Relaxed surfaces of Si2W2K3N8 (P-4)

Miller indices refer to the conventional cell with roughly a = 5.7 Å, c = 8.2 Å. A slab's termination, or an adsorbate's site, needn't be the most stable one. Unless it was free, the lattice is the bulk crystal's, which may come from another functional.

A (101) slab (9 K, 24 N, 6 Si and 6 W atoms, net moment 2.7 μB), relaxed in r2SCAN with the first 15 atoms held:
45
Lattice="5.6464 0 0 0 9.9677 0 0 0 28.5655" pbc="T T F"
Si 0 3.571 12.433
Si 2.823 8.554 12.433
N 4.306 4.578 12.746
N 1.456 9.546 12.71
N 5.334 1.981 12.968
N 2.49 6.977 13.008
N 1.341 4.224 13.261
N 4.19 9.168 13.26
W 0 0.287 13.601
W 2.823 5.255 13.591
K 0 6.955 14.76
N 0.312 0.302 15.411
N 3.157 5.327 15.408
K 0 3.359 15.713
K 2.823 8.952 16.132
K 5.32 0.457 7.553
N 3.825 7.948 7.839
N 1.101 2.95 7.912
Si 5.172 7.113 8.304
Si 2.455 2.152 8.397
N 2.416 0.511 8.498
N 5.2 5.52 8.628
N 0.868 7.985 8.668
N 3.895 2.815 8.771
W 5.476 3.744 9.026
W 2.556 8.686 8.98
N 0.324 3.577 10.749
N 3.04 8.493 10.712
K 0.123 6.792 11.342
K 2.797 1.946 11.709
Si 0.009 0.323 17.081
Si 2.998 5.343 17.103
N 4.286 1.287 17.41
N 1.827 6.478 17.614
N 5.362 8.682 17.564
N 2.532 3.793 17.701
N 4.512 5.732 17.797
N 1.288 0.993 17.986
W 2.822 2.026 18.256
W 0.155 7.014 18.252
K 5.644 3.654 19.311
N 3.234 2.097 20.019
N 0.205 7.119 20.056
K 5.374 0.004 20.167
K 2.97 6.488 20.216

A (101) slab (18 K, 48 N, 12 Si and 12 W atoms, net moment 5.7 μB), relaxed in r2SCAN with the first 34 atoms held:
90
Lattice="5.6464 0 0 0 19.9353 0 0 0 29.5193" pbc="T T F"
K 0 6.557 12.014
K 0 16.525 12.014
K 2.823 2.183 12.433
K 2.823 12.151 12.433
Si 0 3.571 13.387
Si 2.823 8.554 13.387
Si 0 13.538 13.387
Si 2.823 18.522 13.387
N 4.306 4.578 13.7
N 1.456 9.546 13.664
N 4.306 14.545 13.7
N 1.456 19.514 13.664
N 5.334 1.981 13.921
N 5.334 11.949 13.921
N 2.49 6.977 13.961
N 2.49 16.945 13.961
N 1.341 4.224 14.215
N 4.19 9.168 14.214
N 1.341 14.191 14.215
N 4.19 19.136 14.214
W 2.823 5.255 14.545
W 2.823 15.223 14.545
W 0 0.287 14.555
W 0 10.254 14.555
K 0 6.955 15.713
K 0 16.923 15.713
N 0.312 0.302 16.365
N 3.157 5.327 16.362
N 0.312 10.269 16.365
N 3.157 15.295 16.362
K 0 3.359 16.667
K 0 13.327 16.667
K 2.823 8.952 17.086
K 2.823 18.92 17.086
K 2.597 5.309 8.225
N 1.154 2.898 8.816
N 3.816 7.825 8.759
N 3.866 17.905 8.788
N 1.346 12.977 8.884
Si 5.257 7.133 9.149
Si 5.249 17.069 9.142
N 5.374 5.49 9.243
Si 2.654 12.068 9.248
Si 2.502 2.052 9.269
N 5.28 15.457 9.409
N 3.866 2.94 9.485
N 2.476 10.467 9.632
N 4.134 12.644 9.587
N 0.905 7.96 9.702
N 0.904 17.928 9.691
N 2.472 0.519 9.777
W 5.497 3.719 9.845
W 2.619 8.664 9.938
W 5.62 13.704 9.884
W 2.615 18.587 9.956
K 5.432 0.327 10.965
K 5.468 10.429 10.954
N 0.214 3.578 11.619
N 3.13 8.456 11.654
N 0.307 13.544 11.669
N 3.141 18.384 11.673
Si 0.015 0.297 18.04
Si 0.052 10.263 18.031
Si 3.129 15.289 18.045
Si 3.084 5.34 18.063
N 4.19 1.102 18.363
N 5.476 8.65 18.512
N 4.326 11.151 18.485
N 5.569 18.601 18.545
N 2.656 3.775 18.646
N 1.938 6.469 18.636
N 4.704 15.692 18.58
N 4.617 5.716 18.727
N 2.76 13.744 18.665
N 2.028 16.408 18.714
N 1.368 10.969 18.847
N 1.196 1.098 18.963
W 2.815 1.997 19.205
W 0.248 6.992 19.229
W 0.3 16.91 19.224
W 2.872 11.985 19.258
K 0.016 3.607 20.329
N 3.253 2.082 20.96
N 0.268 7.113 21.033
N 0.108 16.962 21.025
K 5.551 10.325 21.15
N 3.134 12 21.053
K 5.067 19.753 21.125
K 3.065 6.645 21.211
K 3.435 15.084 21.175

A (100) slab (6 K, 16 N, 4 Si and 4 W atoms, net moment 1.9 μB), relaxed in r2SCAN with the first 13 atoms held:
30
Lattice="5.6464 0 0 0 8.2142 0 0 0 26.9684" pbc="T T F"
N 1.456 5.081 11.726
K 0 1.684 12.06
Si 2.823 4.107 12.06
W 0 6.17 12.06
N 4.19 5.081 12.393
N 2.49 3.133 13.426
N 0.312 7.207 13.542
N 4.306 1.007 14.57
Si 0 0 14.883
W 2.823 2.044 14.883
K 0 4.107 14.883
K 2.823 6.53 14.883
N 1.341 1.007 15.195
K 5.461 3.01 7.454
N 2.594 3.344 7.938
N 3.945 0.76 8.703
W 2.675 2.094 9.213
N 0.991 1.255 9.338
Si 5.319 0.287 9.471
K 2.692 6.266 9.527
N 5.352 7.211 10.5
N 3.129 3.03 10.736
N 5.362 7.174 16.234
N 3.135 3.107 16.402
Si 3.226 4.438 17.375
N 1.936 5.453 17.42
W 0.238 6.198 17.688
K 0.03 1.732 17.891
N 4.69 4.762 18.039
N 0.263 7.472 18.975

A (112) slab (12 K, 32 N, 8 Si and 8 W atoms, net moment 4 μB), relaxed in r2SCAN with the first 26 atoms held:
60
Lattice="7.9852 0 0 0 11.4558 0 0 0 27.1309" pbc="T T F"
K 1.996 8.489 11.708
N 7.255 1.698 11.782
N 6.816 4.661 11.785
N 7.258 7.427 11.829
N 6.783 10.41 11.81
Si 0 0.162 11.965
K 3.993 0.162 11.965
W 5.989 3.032 11.972
Si 0 5.89 11.965
W 5.989 8.747 11.959
K 1.996 3.291 12.223
N 0.731 0.022 13.507
N 0.727 5.797 13.506
N 5.162 2.892 13.605
N 5.195 8.645 13.625
N 2.824 1.878 14.648
K 5.989 5.706 14.57
N 3.262 10.371 14.645
N 3.265 4.644 14.692
N 2.79 7.627 14.673
W 1.996 0.249 14.834
Si 3.993 3.107 14.828
W 1.996 5.964 14.822
K 0 8.835 14.828
Si 3.993 8.835 14.828
K 5.989 0.508 15.086
K 0.888 2.947 7.134
N 0.64 0.193 7.897
N 0.66 5.565 7.991
N 3.428 10.468 8.816
N 2.613 1.981 8.941
N 3.469 4.693 8.877
N 2.715 7.65 8.883
W 1.956 0.224 9.088
W 2.039 5.923 9.123
K 6.229 11.436 9.153
K 6.02 6.043 9.341
Si 3.673 8.927 9.305
Si 3.63 3.161 9.45
N 4.757 8.626 10.532
N 4.695 2.758 10.632
N 1.211 5.719 10.741
N 1.201 11.369 10.749
N 4.834 2.951 16.33
N 4.831 8.745 16.333
N 1.148 0.07 16.527
N 1.205 5.808 16.524
Si 7.787 6.165 17.309
K 2.024 3.125 17.395
Si 7.801 0.418 17.463
N 7.44 7.745 17.602
W 5.991 3.246 17.72
N 6.727 4.982 17.715
K 2.277 8.964 17.713
W 5.973 8.955 17.737
N 7.406 1.976 17.796
N 6.743 10.657 17.791
N 4.882 3.239 19.132
N 4.867 8.583 19.125
K 5.173 5.945 19.776

A (201) slab (12 K, 32 N, 8 Si and 8 W atoms, net moment 3.9 μB), relaxed in r2SCAN with the first 26 atoms held:
60
Lattice="5.6464 0 0 0 17.3716 0 0 0 27.6732" pbc="T T F"
N 5.334 4.545 11.75
N 0.312 13.184 11.883
Si 2.823 1.131 12.144
N 1.456 2.161 12.145
K 0 9.817 12.144
N 4.19 1.944 12.776
W 0 3.082 12.814
K 2.823 12.109 12.932
N 2.49 17.137 13.12
N 3.157 8.422 13.205
Si 0 13.701 13.479
N 4.306 14.755 13.511
K 0 6.608 14.026
N 1.341 14.552 14.102
W 2.823 15.634 14.143
N 5.334 12.313 14.42
N 0.312 3.581 14.553
K 0 0.213 14.814
Si 2.823 8.899 14.814
N 1.456 9.929 14.815
N 4.19 9.712 15.446
W 0 10.85 15.484
K 2.823 2.505 15.601
N 2.49 7.534 15.79
N 3.157 16.19 15.874
Si 0 4.098 16.149
K 5.468 1.697 7.331
N 4 16.653 7.866
N 2.625 1.94 8.107
Si 5.315 15.893 8.508
N 1 16.861 8.642
W 2.694 0.257 8.802
N 5.318 14.419 9.222
N 1.308 11.806 9.434
Si 2.649 11.01 9.938
W 5.594 12.834 10.146
N 4.08 11.751 10.194
K 2.749 3.894 10.376
N 3.17 0.599 10.542
N 2.507 9.473 10.55
N 3.968 6.803 10.715
Si 5.376 6.101 11.205
N 1.057 7.026 11.51
W 2.703 7.916 11.505
K 0.061 16.519 11.565
N 4.18 4.961 16.187
K 0.026 14.315 16.68
W 2.779 6 16.81
N 1.187 5.028 16.9
N 5.482 2.603 17.05
N 0.241 11.38 17.198
Si 3.348 17.073 17.262
K 5.606 7.936 17.436
K 2.896 10.892 17.615
N 2.116 0.674 17.745
N 4.866 17.069 17.886
W 0.36 1.215 18.124
N 3.257 6.621 18.441
K 5.102 4.495 19.32
N 0.246 1.97 19.758
